Relaxed crystal structures

MgWN2 (P63/mmc), relaxed in r2SCAN+rVV10:
{"group": "P6_3/mmc", "cell": {"a": 2.904, "c": 10.534}, "sites": [["Mg", "2a", 0, 0, 0], ["W", "2d", "2/3", "1/3", 0.25], ["N", "4f", "1/3", "2/3", 0.1268]]}

MgWN2 (R-3m), relaxed in r2SCAN+rVV10:
{"group": "R-3m", "cell": {"a": 2.944, "c": 15.635}, "sites": [["Mg", "3a", 0, 0, 0], ["W", "3b", 0, 0, 0.5], ["N", "6c", 0, 0, 0.2492]]}

CaWN2 (P63/mmc), relaxed in r2SCAN+rVV10:
{"group": "P6_3/mmc", "cell": {"a": 3.008, "c": 11.375}, "sites": [["Ca", "2a", 0, 0, 0], ["W", "2d", "2/3", "1/3", 0.25], ["N", "4f", "1/3", "2/3", 0.1397]]}

CaMgW2N4 (P-3m1), relaxed in r2SCAN+rVV10:
{"group": "P-3m1", "cell": {"a": 2.954, "c": 10.969}, "sites": [["Mg", "1a", 0, 0, 0], ["Ca", "1b", 0, 0, 0.5], ["W", "2d", "2/3", "1/3", 0.2393], ["N", "2d", "1/3", "2/3", 0.1212], ["N", "2d", "1/3", "2/3", 0.3539]]}

MgMoN2 (P63/mmc), relaxed in r2SCAN+rVV10:
{"group": "P6_3/mmc", "cell": {"a": 2.904, "c": 10.494}, "sites": [["Mg", "2a", 0, 0, 0], ["Mo", "2d", "2/3", "1/3", 0.25], ["N", "4f", "1/3", "2/3", 0.1271]]}

BeWN2 (P63mc), relaxed in r2SCAN+rVV10:
{"group": "P6_3mc", "cell": {"a": 2.846, "c": 10.072}, "sites": [["W", "2a", 0, 0, 0.25], ["N", "2b", "1/3", "2/3", 0.1271], ["N", "2b", "1/3", "2/3", 0.3892], ["Be", "2b", "1/3", "2/3", 0.9676]]}

NaReN2 (P63/mmc), relaxed in r2SCAN+rVV10:
{"group": "P6_3/mmc", "cell": {"a": 2.843, "c": 11.813}, "sites": [["Na", "2a", 0, 0, 0], ["Re", "2d", "2/3", "1/3", 0.25], ["N", "4f", "1/3", "2/3", 0.1447]]}

Ge2WN4 (P63/mmc), relaxed in r2SCAN+rVV10:
{"group": "P6_3/mmc", "cell": {"a": 3, "c": 20.121}, "sites": [["W", "2b", 0, 0, 0.25], ["N", "4f", "1/3", "2/3", 0.1896], ["Ge", "4f", "1/3", "2/3", 0.0973], ["N", "4f", "1/3", "2/3", 0.932]]}
